Relaxed crystal structures

LiPt2Sn (Fm-3m), relaxed in r2SCAN:
{"group": "Fm-3m", "cell": {"a": 6.299}, "sites": [["Li", "4a", 0, 0, 0], ["Sn", "4b", 0.5, 0.5, 0.5], ["Pt", "8c", 0.25, 0.25, 0.25]]}

LiPt2In (Fm-3m), relaxed in r2SCAN:
{"group": "Fm-3m", "cell": {"a": 6.285}, "sites": [["Li", "4a", 0, 0, 0], ["In", "4b", 0.5, 0.5, 0.5], ["Pt", "8c", 0.25, 0.25, 0.25]]}

LiPt2 (Fm-3m), relaxed in r2SCAN:
{"group": "Fm-3m", "cell": {"a": 5.573}, "sites": [["Li", "4a", 0, 0, 0], ["Pt", "8c", 0.25, 0.25, 0.25]]}
